Relaxed surfaces of Hf8C4N3 (C2/m)

Miller indices refer to the conventional cell with roughly a = 9.2 Å, b = 9.2 Å, c = 6.5 Å, beta = 134.8°. A slab's termination, or an adsorbate's site, needn't be the most stable one. Unless it was free, the lattice is the bulk crystal's, which may come from another functional.

A (001) slab with Hf8N6 beyond the crystal's formula (16 C, 40 Hf and 18 N atoms), relaxed in r2SCAN:
74
Lattice="6.4837 0 0 0.0291 12.9673 0 0 0 24.3036" pbc="T T F"
N 1.63 1.638 7.533
C 4.851 1.637 7.47
N 1.634 4.925 7.522
N 4.873 4.903 7.51
N 1.647 8.122 7.505
N 1.622 11.302 7.484
N 4.852 11.288 7.52
Hf 3.264 3.235 7.628
Hf 3.177 9.831 7.608
Hf 6.464 0.029 7.659
Hf 3.244 0.054 7.664
Hf 6.472 3.223 7.67
Hf 0.07 6.425 7.651
Hf 3.2 6.445 7.678
Hf 0.058 9.783 7.67
C 3.238 0.015 9.82
C 6.488 3.245 9.826
C 3.262 6.491 9.829
C 6.489 9.726 9.82
C 6.476 0.008 9.852
Hf 1.581 1.591 9.899
Hf 4.886 1.606 9.895
Hf 1.609 4.892 9.896
Hf 4.903 4.904 9.892
C 0.018 6.482 9.862
Hf 1.603 8.081 9.88
Hf 4.899 8.085 9.921
Hf 1.621 11.371 9.889
Hf 4.913 11.383 9.886
Hf 0.029 6.474 12.079
Hf 0.041 9.736 12.15
C 1.651 11.35 12.147
Hf 0.032 12.959 12.072
N 1.627 1.618 12.152
N 4.869 1.618 12.152
Hf 0.025 3.249 12.153
Hf 3.252 3.244 12.231
C 1.633 4.853 12.156
N 4.878 4.858 12.152
Hf 3.243 6.467 12.154
N 1.642 8.102 12.152
N 4.884 8.102 12.152
Hf 3.255 9.73 12.224
N 4.89 11.345 12.151
Hf 3.259 12.954 12.151
Hf 1.674 1.645 14.405
Hf 4.853 1.63 14.409
Hf 1.663 4.833 14.415
Hf 4.855 4.82 14.417
Hf 1.681 8.123 14.423
Hf 4.869 8.119 14.382
C 3.266 9.721 14.442
Hf 1.675 11.311 14.407
Hf 4.865 11.299 14.412
C 0.017 3.221 14.484
C 3.263 3.229 14.451
C 3.279 6.477 14.483
C 0.022 9.712 14.475
C 3.279 12.959 14.478
Hf 3.266 0.013 16.634
Hf 0.011 3.182 16.64
Hf 3.275 3.207 16.645
Hf 3.226 6.42 16.634
Hf 0.084 9.759 16.626
Hf 6.475 0.001 16.676
Hf 0.107 6.372 16.696
Hf 3.214 9.778 16.652
N 1.625 1.598 16.771
C 4.888 1.599 16.834
N 1.662 4.901 16.819
N 4.916 4.915 16.784
N 1.637 8.082 16.798
N 1.65 11.278 16.782
N 4.895 11.3 16.794

A (001) slab with CHf4N3 beyond the crystal's formula (9 C, 20 Hf and 9 N atoms), relaxed in r2SCAN:
38
Lattice="6.4837 0 0 -0.0146 6.4836 0 0 0 24.3036" pbc="T T F"
N 1.623 1.627 7.498
N 4.846 1.628 7.544
N 1.617 4.849 7.544
C 4.839 4.85 7.474
Hf 3.235 3.243 7.611
Hf 6.463 3.247 7.666
Hf 3.233 6.471 7.666
Hf 6.461 6.476 7.658
C 6.474 3.243 9.814
C 3.228 6.482 9.814
Hf 1.592 1.595 9.885
Hf 4.893 1.585 9.895
Hf 1.574 4.897 9.895
Hf 4.875 4.886 9.895
C 6.468 6.483 9.853
Hf 0.008 0.008 12.084
Hf 3.231 0.017 12.152
C 1.62 1.624 12.152
N 4.862 1.624 12.152
Hf 0.009 3.231 12.152
Hf 3.233 3.24 12.22
N 1.613 4.866 12.152
N 4.855 4.866 12.152
Hf 1.649 1.652 14.419
Hf 4.831 1.663 14.408
Hf 1.652 4.835 14.408
Hf 4.834 4.845 14.409
C 3.25 0.005 14.489
C -0.003 3.25 14.489
C 3.241 3.248 14.451
Hf 3.261 0.001 16.638
Hf -0.007 3.261 16.638
Hf 3.248 3.256 16.646
Hf 0.005 0.005 16.693
N 1.617 1.621 16.805
N 4.878 1.619 16.759
N 1.608 4.882 16.759
C 4.87 4.881 16.83

A (001) slab with C3Hf12N6 beyond the crystal's formula (7 C, 20 Hf and 9 N atoms), relaxed in r2SCAN:
36
Lattice="6.4837 0 0 -0.0146 6.4836 0 0 0 24.3036" pbc="T T F"
N 1.608 1.611 7.524
N 4.844 1.635 7.495
N 1.625 4.848 7.495
Hf 3.162 3.169 7.634
Hf 3.185 0.04 7.68
Hf 0.051 0.052 7.658
Hf 0.033 3.186 7.68
C 6.468 3.241 9.834
C 3.227 6.476 9.834
Hf 1.594 1.598 9.904
Hf 4.884 1.582 9.881
Hf 1.571 4.888 9.881
Hf 4.863 4.874 9.905
C 6.466 6.481 9.861
Hf 0.01 0.01 12.069
Hf 3.236 0.012 12.152
C 1.62 1.624 12.152
N 4.862 1.624 12.152
Hf 0.005 3.236 12.152
Hf 3.231 3.238 12.235
N 1.613 4.866 12.152
N 4.855 4.866 12.152
Hf 1.646 1.65 14.4
Hf 4.84 1.665 14.422
C 3.243 3.25 14.442
Hf 1.654 4.844 14.422
Hf 4.847 4.858 14.399
C 3.255 0.007 14.47
C -0.001 3.255 14.47
Hf 3.207 0.062 16.624
Hf 0.055 3.207 16.624
Hf 3.189 3.196 16.646
Hf 0.079 0.079 16.67
N 1.633 1.636 16.779
N 4.88 1.612 16.808
N 1.601 4.884 16.808

A (001) slab with C2Hf16N9 beyond the crystal's formula (14 C, 40 Hf and 18 N atoms), relaxed in r2SCAN:
72
Lattice="6.4837 0 0 0.0291 12.9673 0 0 0 24.3036" pbc="T T F"
N 1.647 1.677 7.546
C 4.858 1.656 7.481
N 1.634 4.93 7.548
N 4.871 4.894 7.53
N 1.646 8.123 7.511
N 1.655 11.348 7.471
N 4.887 11.34 7.519
Hf 3.271 3.218 7.615
Hf 3.259 0.028 7.66
Hf 6.475 3.24 7.677
Hf 3.2 6.445 7.702
Hf 0.088 6.488 7.684
Hf 0.091 9.831 7.72
Hf 3.2 9.828 7.7
Hf 6.497 12.965 7.669
C 3.248 0.015 9.834
C 0.009 3.245 9.824
C 6.482 0.018 9.863
Hf 1.592 1.587 9.902
Hf 4.887 1.599 9.899
Hf 1.603 4.906 9.899
Hf 4.911 4.918 9.893
C 0.018 6.487 9.867
C 3.261 6.497 9.864
Hf 1.635 8.077 9.883
Hf 4.891 8.078 9.896
Hf 1.657 11.396 9.864
Hf 4.884 11.404 9.875
Hf 0.025 6.492 12.085
Hf 3.251 6.483 12.074
C 1.645 11.332 12.118
N 4.89 11.332 12.136
Hf 0.037 12.942 12.071
N 1.627 1.618 12.152
N 4.869 1.618 12.152
Hf 0.024 3.255 12.152
Hf 3.247 3.261 12.233
C 1.64 4.872 12.185
N 4.878 4.871 12.168
N 1.642 8.102 12.152
N 4.884 8.102 12.152
Hf 0.033 9.721 12.23
Hf 3.259 9.711 12.218
Hf 3.26 12.948 12.151
Hf 1.663 1.649 14.401
Hf 4.852 1.637 14.404
C 3.257 3.218 14.44
Hf 1.627 4.807 14.44
Hf 4.884 4.8 14.429
Hf 1.649 8.126 14.421
Hf 4.877 8.125 14.407
C 0.023 9.706 14.44
C 3.266 9.717 14.437
Hf 1.681 11.297 14.405
Hf 4.857 11.285 14.41
C 0.007 3.221 14.47
C 3.275 12.958 14.479
Hf 3.271 3.238 16.635
Hf 6.479 3.208 16.643
Hf 0.084 6.375 16.603
Hf 3.193 6.372 16.583
Hf 3.196 9.715 16.62
Hf 0.084 9.759 16.602
Hf 3.292 12.963 16.626
Hf 6.467 0.019 16.689
N 1.608 1.559 16.758
C 4.88 1.58 16.823
N 1.629 4.855 16.832
N 4.88 4.863 16.785
N 1.638 8.08 16.793
N 1.65 11.273 16.756
N 4.896 11.31 16.773

A (001) slab with Hf16N9 beyond the crystal's formula (12 C, 40 Hf and 18 N atoms), relaxed in r2SCAN:
70
Lattice="6.4837 0 0 0.0291 12.9673 0 0 0 24.3036" pbc="T T F"
N 1.659 1.668 7.515
N 1.618 4.886 7.545
N 4.855 4.853 7.51
N 1.638 8.128 7.503
N 1.665 11.392 7.508
N 4.896 11.384 7.493
Hf 3.17 3.332 7.648
Hf 0.041 3.322 7.699
Hf 0.069 6.487 7.689
Hf 3.192 6.47 7.704
Hf 0.095 9.806 7.741
Hf 3.224 9.806 7.726
Hf 0.082 12.895 7.671
Hf 3.229 12.926 7.668
C 3.25 0.015 9.842
C 6.486 3.251 9.843
C 0.006 0.019 9.869
Hf 1.593 1.602 9.89
Hf 4.885 1.611 9.916
Hf 1.601 4.899 9.915
Hf 4.897 4.909 9.895
C 3.25 6.5 9.875
C 6.493 6.491 9.876
Hf 1.634 8.072 9.882
Hf 4.88 8.081 9.881
Hf 1.668 11.403 9.873
Hf 4.892 11.411 9.865
Hf 0.015 6.494 12.087
Hf 3.251 6.485 12.076
C 1.648 11.324 12.117
N 4.896 11.334 12.129
Hf 0.044 12.941 12.07
N 1.627 1.618 12.152
N 4.869 1.618 12.152
Hf 0.016 3.251 12.152
Hf 3.24 3.263 12.234
C 1.636 4.88 12.187
N 4.872 4.87 12.175
N 1.642 8.102 12.152
N 4.884 8.102 12.152
Hf 0.033 9.718 12.228
Hf 3.269 9.709 12.217
Hf 3.268 12.952 12.151
Hf 1.662 1.634 14.414
Hf 4.854 1.625 14.388
C 3.249 3.217 14.434
Hf 1.616 4.8 14.43
Hf 4.876 4.792 14.438
Hf 1.65 8.132 14.422
Hf 4.888 8.122 14.422
C 0.034 9.704 14.429
C 3.275 9.713 14.428
Hf 1.683 11.304 14.388
Hf 4.87 11.294 14.408
C 6.488 3.221 14.462
C 3.282 12.953 14.461
Hf 0.055 3.278 16.635
Hf 3.202 3.308 16.633
Hf 0.06 6.397 16.577
Hf 3.189 6.397 16.562
Hf 0.092 9.733 16.6
Hf 3.215 9.716 16.614
Hf 3.243 12.882 16.605
Hf 0.114 12.871 16.656
N 1.596 1.568 16.788
N 1.619 4.811 16.796
N 4.872 4.819 16.811
N 1.646 8.075 16.801
N 1.666 11.318 16.758
N 4.913 11.35 16.793

A (001) slab with C2Hf8N4 beyond the crystal's formula (18 C, 40 Hf and 16 N atoms), relaxed in r2SCAN:
74
Lattice="6.4837 0 0 0.0291 12.9673 0 0 0 24.3036" pbc="T T F"
N 1.621 1.627 7.522
C 4.854 1.617 7.499
N 1.642 4.856 7.502
N 4.863 4.851 7.549
N 1.667 8.13 7.539
C 4.891 8.11 7.468
N 4.865 11.333 7.513
Hf 6.426 0.072 7.631
Hf 3.234 3.254 7.625
Hf 3.337 9.63 7.587
Hf 3.293 0.062 7.658
Hf 6.487 3.258 7.677
Hf 0.025 6.464 7.669
Hf 3.264 6.455 7.676
Hf 6.461 9.655 7.656
C 3.239 0.005 9.822
C 6.488 3.241 9.826
C 3.264 6.473 9.824
C 0.028 9.716 9.82
C 6.476 0.009 9.854
Hf 1.593 1.58 9.885
Hf 4.889 1.597 9.902
Hf 1.61 4.88 9.902
Hf 4.917 4.895 9.913
C 0.02 6.476 9.865
Hf 1.605 8.067 9.895
Hf 4.909 8.074 9.905
Hf 1.619 11.375 9.895
Hf 4.923 11.378 9.861
Hf 0.02 6.476 12.087
Hf 0.035 9.742 12.142
C 1.644 11.348 12.131
N 4.89 11.344 12.135
Hf 0.03 12.965 12.076
Hf 3.257 12.953 12.143
N 1.627 1.618 12.152
N 4.869 1.618 12.152
Hf 3.254 3.238 12.228
Hf 0.027 3.25 12.161
C 1.64 4.856 12.172
N 4.878 4.859 12.169
Hf 3.249 6.461 12.161
N 1.642 8.102 12.152
N 4.884 8.102 12.152
Hf 3.264 9.727 12.217
Hf 4.849 1.639 14.402
Hf 1.662 1.656 14.419
C 3.262 3.227 14.45
Hf 1.665 4.828 14.409
Hf 4.845 4.825 14.442
Hf 1.679 8.136 14.408
Hf 4.859 8.129 14.399
C 3.264 9.728 14.439
Hf 1.674 11.323 14.401
Hf 4.851 11.309 14.391
C 0.016 3.231 14.481
C 3.256 6.487 14.484
C 6.504 9.73 14.479
C 3.28 12.962 14.478
Hf 6.445 3.174 16.645
Hf 3.306 6.548 16.648
Hf 3.259 9.739 16.634
Hf 6.503 9.748 16.628
Hf 3.281 12.946 16.626
Hf 3.313 3.164 16.672
Hf 6.43 6.573 16.716
Hf 0.05 12.949 16.678
N 1.634 1.609 16.782
C 4.885 1.619 16.805
N 4.903 4.87 16.79
N 1.617 8.073 16.764
C 4.877 8.093 16.836
N 1.642 11.347 16.801
N 4.905 11.352 16.754

A (001) slab with Hf8N6 beyond the crystal's formula (16 C, 40 Hf and 18 N atoms), relaxed in r2SCAN:
74
Lattice="6.4837 0 0 0.0291 12.9673 0 0 0 24.3036" pbc="T T F"
C 4.853 1.65 7.488
N 1.649 4.849 7.529
C 4.883 8.123 7.52
N 1.649 11.369 7.501
N 4.885 11.363 7.545
N 1.644 1.666 7.563
Hf 3.256 3.238 7.581
N 4.86 4.849 7.571
N 1.639 8.098 7.575
Hf 3.247 0.005 7.665
Hf 6.482 3.243 7.673
Hf 3.267 6.516 7.686
Hf 0.02 6.551 7.674
Hf 3.269 9.752 7.721
Hf 6.496 9.753 7.748
Hf 6.497 12.931 7.673
C 3.24 0.006 9.833
C 0.008 3.242 9.814
C 6.482 0.013 9.862
Hf 1.592 1.58 9.894
Hf 4.886 1.592 9.893
Hf 1.61 4.901 9.888
Hf 4.913 4.912 9.896
C 0.018 6.484 9.857
C 3.262 6.492 9.853
Hf 1.64 8.054 9.908
Hf 4.883 8.07 9.907
Hf 1.655 11.395 9.871
Hf 4.882 11.415 9.896
Hf 0.026 3.25 12.148
Hf 0.026 6.488 12.103
Hf 3.251 6.48 12.103
C 1.644 11.338 12.133
N 4.888 11.343 12.143
Hf 0.037 12.946 12.079
N 1.627 1.618 12.152
N 4.869 1.618 12.152
Hf 3.247 3.258 12.225
C 1.64 4.865 12.171
N 4.88 4.861 12.161
N 1.642 8.102 12.152
N 4.884 8.102 12.152
Hf 0.033 9.724 12.2
Hf 3.258 9.716 12.201
Hf 3.258 12.953 12.156
Hf 4.853 1.644 14.41
Hf 1.663 1.656 14.409
C 3.257 3.223 14.442
Hf 1.629 4.809 14.432
Hf 4.886 4.789 14.407
Hf 1.644 8.149 14.396
Hf 4.885 8.134 14.397
C 3.266 9.719 14.447
Hf 1.674 11.302 14.415
Hf 4.854 11.291 14.408
C 0.014 3.23 14.47
C 0.022 9.712 14.451
C 3.276 12.962 14.49
Hf 0.008 3.231 16.639
Hf 3.27 3.272 16.631
Hf 0.016 6.451 16.583
Hf 3.272 6.45 16.556
Hf 3.264 9.653 16.629
Hf 6.501 9.687 16.618
Hf 3.285 12.96 16.63
N 1.611 1.57 16.741
N 1.645 8.105 16.728
N 4.908 11.354 16.733
Hf 6.511 12.965 16.723
C 4.886 1.586 16.816
N 1.635 4.834 16.803
N 4.883 4.84 16.758
C 4.884 8.081 16.784
N 1.635 11.354 16.775

A (001) slab with C2Hf16N7 beyond the crystal's formula (14 C, 40 Hf and 16 N atoms), relaxed in r2SCAN:
70
Lattice="6.4837 0 0 0.0291 12.9673 0 0 0 24.3036" pbc="T T F"
N 1.632 1.647 7.52
C 4.856 1.63 7.512
N 4.876 4.894 7.522
N 1.642 8.099 7.488
N 4.883 11.33 7.476
Hf 6.416 0.043 7.649
N 1.637 4.906 7.553
Hf 3.291 0.077 7.655
Hf 3.254 3.241 7.656
Hf 6.483 3.246 7.69
Hf 3.207 6.421 7.7
Hf 0.089 6.451 7.68
Hf 0.036 9.733 7.728
Hf 3.279 9.73 7.711
C 3.251 0.017 9.847
C 0.009 3.244 9.841
Hf 1.655 11.39 9.849
Hf 4.881 11.389 9.846
C 6.47 0.016 9.867
Hf 1.589 1.572 9.892
Hf 4.888 1.596 9.899
Hf 1.61 4.895 9.909
Hf 4.919 4.918 9.902
C 0.028 6.482 9.874
C 3.26 6.485 9.874
Hf 1.644 8.085 9.869
Hf 4.891 8.086 9.881
Hf 0.028 6.498 12.085
Hf 3.255 6.485 12.069
C 1.641 11.329 12.102
N 4.887 11.335 12.132
Hf 0.03 12.944 12.063
Hf 3.256 12.949 12.142
N 1.627 1.618 12.152
N 4.869 1.618 12.152
Hf 0.028 3.255 12.162
Hf 3.254 3.259 12.24
C 1.643 4.874 12.202
N 4.881 4.868 12.172
N 1.642 8.102 12.152
N 4.884 8.102 12.152
Hf 0.029 9.718 12.235
Hf 3.256 9.706 12.219
Hf 4.85 1.64 14.404
Hf 1.666 1.664 14.411
C 3.268 3.22 14.437
Hf 1.64 8.118 14.435
Hf 4.877 8.117 14.422
C 0.024 9.719 14.43
C 3.256 9.721 14.43
Hf 1.674 11.308 14.394
Hf 4.848 11.285 14.402
C 6.487 3.219 14.457
Hf 1.629 4.813 14.455
Hf 4.886 4.814 14.457
C 3.275 12.959 14.462
Hf 6.448 3.159 16.649
Hf 3.248 6.471 16.576
Hf 6.489 6.473 16.592
Hf 0.077 9.782 16.603
Hf 3.195 9.753 16.624
Hf 0.03 12.962 16.647
Hf 3.284 12.957 16.614
Hf 3.322 3.193 16.654
N 1.623 1.589 16.783
C 4.883 1.606 16.792
N 4.885 4.874 16.828
N 1.642 8.104 16.816
N 1.647 11.297 16.751
N 4.892 11.309 16.781

A (001) slab with C2Hf8N2 beyond the crystal's formula (18 C, 40 Hf and 14 N atoms), relaxed in r2SCAN:
72
Lattice="6.4837 0 0 -0.0291 12.9673 0 0 0 24.3036" pbc="T T F"
N 1.61 4.871 7.522
C 4.839 4.875 7.462
N 1.609 8.117 7.513
N 1.595 11.342 7.532
C 4.832 11.336 7.479
Hf 3.209 3.446 7.576
Hf 6.469 3.388 7.635
N 4.831 8.118 7.557
Hf 3.221 9.693 7.636
Hf -0.018 12.804 7.602
Hf 3.211 12.838 7.646
Hf 6.46 6.527 7.683
Hf 3.234 6.556 7.69
Hf 6.448 9.677 7.69
C 6.473 3.248 9.798
C 3.226 6.505 9.839
C 6.459 9.721 9.839
C -0.03 12.947 9.85
C 3.215 12.957 9.812
Hf 1.596 1.593 9.864
Hf 4.895 1.581 9.873
Hf 1.571 4.911 9.912
Hf 4.87 4.895 9.902
C 6.465 6.5 9.883
Hf 1.575 8.089 9.928
Hf 4.879 8.076 9.938
Hf 1.567 11.376 9.905
Hf 4.858 11.366 9.898
Hf 3.234 0.012 12.131
C 1.621 1.623 12.108
N 4.865 1.62 12.11
Hf 0.007 3.224 12.132
Hf -0.01 6.491 12.099
Hf -0.021 12.965 12.065
Hf 3.235 3.24 12.205
N 1.613 4.866 12.152
N 4.855 4.866 12.152
Hf 3.219 6.508 12.172
C 1.604 8.109 12.196
N 4.844 8.112 12.194
Hf -0.009 9.719 12.173
Hf 3.218 9.733 12.238
N 1.598 11.349 12.152
N 4.84 11.349 12.152
Hf 1.65 1.642 14.376
Hf 4.83 1.655 14.366
C 3.244 3.231 14.421
Hf 1.655 4.82 14.391
Hf 4.84 4.836 14.401
Hf 1.63 8.138 14.439
Hf 4.815 8.15 14.43
Hf 1.63 11.323 14.399
Hf 4.823 11.332 14.405
C 3.25 0.01 14.465
C -0.001 3.226 14.464
C 3.237 6.483 14.506
C -0.019 9.741 14.492
C 3.226 9.751 14.454
Hf 3.261 0.054 16.613
Hf 3.25 3.204 16.62
Hf 6.475 3.175 16.614
Hf 0.005 0.039 16.668
N 4.878 1.613 16.746
Hf 0.017 6.286 16.727
Hf 3.24 6.343 16.668
Hf -0.014 9.86 16.658
Hf 3.214 9.895 16.701
N 1.617 1.615 16.791
N 1.615 4.86 16.782
C 4.87 4.857 16.841
N 1.602 11.357 16.772
C 4.848 11.362 16.824

A (001) slab with C2Hf24N12 beyond the crystal's formula (18 C, 56 Hf and 24 N atoms), relaxed in r2SCAN:
98
Lattice="6.4837 0 0 0.0291 12.9673 0 0 0 28.8975" pbc="T T F"
N 1.611 1.654 7.501
N 4.855 4.853 7.525
N 1.64 8.117 7.506
N 1.61 11.38 7.473
N 4.868 11.38 7.476
N 1.622 4.878 7.57
Hf 0.05 3.317 7.688
Hf 3.178 3.265 7.727
Hf 3.202 6.442 7.693
Hf 0.072 6.487 7.692
Hf 0.062 9.814 7.691
Hf 3.196 9.812 7.749
Hf 0.048 12.911 7.686
Hf 3.187 12.904 7.698
C 6.465 0.014 9.878
Hf 1.559 1.619 9.868
Hf 4.904 1.626 9.874
C 6.483 3.237 9.858
Hf 1.6 4.906 9.916
Hf 4.908 4.924 9.897
C 0.016 6.501 9.882
C 3.253 6.503 9.864
Hf 1.638 8.074 9.876
Hf 4.878 8.087 9.881
Hf 4.896 11.345 9.86
Hf 1.615 11.357 9.857
N 1.637 1.614 12.136
N 4.85 1.614 12.123
Hf 0.023 6.498 12.089
N 4.888 8.114 12.14
C 1.654 11.342 12.145
N 4.884 11.346 12.149
Hf 0.029 12.947 12.063
Hf 0.017 3.248 12.16
Hf 3.238 3.236 12.212
C 1.633 4.863 12.178
N 4.877 4.866 12.157
Hf 3.251 6.475 12.159
N 1.642 8.114 12.152
Hf 0.035 9.74 12.248
Hf 3.262 9.741 12.21
Hf 3.258 12.949 12.251
Hf 4.852 1.652 14.449
C 0.013 3.236 14.449
C 3.255 3.236 14.449
Hf 1.658 4.82 14.449
Hf 4.851 4.812 14.441
Hf 1.686 8.133 14.442
Hf 4.855 8.123 14.435
C 0.028 9.72 14.449
C 3.269 9.72 14.449
C 3.275 12.964 14.428
Hf 1.659 1.66 14.456
C 3.264 6.475 14.469
Hf 1.684 11.316 14.462
Hf 4.853 11.306 14.455
Hf 3.281 6.491 16.646
Hf 6.504 9.699 16.649
N 1.633 1.606 16.74
C 4.877 1.609 16.72
Hf 0.01 3.224 16.738
Hf 3.272 3.236 16.686
N 1.655 8.093 16.749
Hf 3.277 9.699 16.687
N 4.897 11.326 16.745
Hf 3.288 12.964 16.738
N 1.66 4.858 16.774
N 4.873 4.858 16.761
Hf 0.026 6.492 16.834
C 4.885 8.097 16.753
N 1.651 11.326 16.758
Hf 0.032 12.941 16.809
Hf 1.601 1.548 19
Hf 4.909 1.566 18.981
C 0.027 3.235 19.039
Hf 1.606 4.846 19.024
Hf 4.951 4.853 19.03
C 0.044 6.458 19.019
Hf 1.643 8.094 19.038
Hf 4.924 8.082 19.04
Hf 1.661 11.352 19.016
Hf 4.901 11.365 19.021
C 0.039 12.938 19.016
C 3.286 12.936 19.033
Hf 3.343 9.627 21.149
Hf 3.308 0.03 21.205
Hf 3.332 3.208 21.17
Hf 6.46 3.155 21.21
Hf 3.352 6.536 21.2
Hf 6.491 6.528 21.212
Hf 6.477 9.625 21.206
Hf 6.467 12.953 21.206
N 4.888 1.594 21.327
N 1.655 1.619 21.373
N 4.899 4.818 21.397
N 1.671 8.059 21.421
N 4.929 8.06 21.424
N 4.899 11.323 21.391

A (001) slab with C3Hf20N6 beyond the crystal's formula (7 C, 28 Hf and 9 N atoms), relaxed in r2SCAN:
44
Lattice="6.4837 0 0 -0.0146 6.4836 0 0 0 28.7825" pbc="T T F"
Hf 1.624 1.627 7.65
Hf 4.873 1.633 7.704
Hf 1.622 4.877 7.704
Hf 4.879 4.89 7.695
Hf 0.004 0.004 9.687
Hf 3.257 0.002 9.806
Hf -0.005 3.257 9.806
Hf 3.259 3.266 9.768
N 4.862 1.628 9.88
N 1.617 4.866 9.88
N 4.856 4.867 9.865
Hf 4.828 1.658 12.049
Hf 1.647 4.832 12.049
C 3.225 0.017 12.089
C 0.01 3.225 12.089
C 3.234 3.241 12.102
Hf 4.815 4.826 12.079
Hf 1.638 1.642 12.182
Hf 3.257 3.264 14.335
N 1.626 1.63 14.391
N 4.868 1.63 14.391
Hf 6.459 3.277 14.391
N 1.619 4.871 14.391
C 4.86 4.871 14.391
Hf 3.262 6.466 14.391
Hf 6.464 6.478 14.448
Hf 1.614 1.617 16.601
C 0.018 0.018 16.681
C 3.242 0.035 16.694
Hf 4.908 1.601 16.734
C 0.027 3.242 16.694
Hf 1.59 4.911 16.734
Hf 4.906 4.917 16.703
N 4.873 1.631 18.902
N 1.62 4.877 18.902
N 4.865 4.876 18.918
Hf 3.257 0.002 18.977
Hf -0.005 3.257 18.977
Hf 6.462 6.476 19.015
Hf 3.248 3.255 19.096
Hf 1.628 1.632 21.133
Hf 4.863 1.626 21.078
Hf 1.615 4.866 21.078
Hf 4.842 4.852 21.088
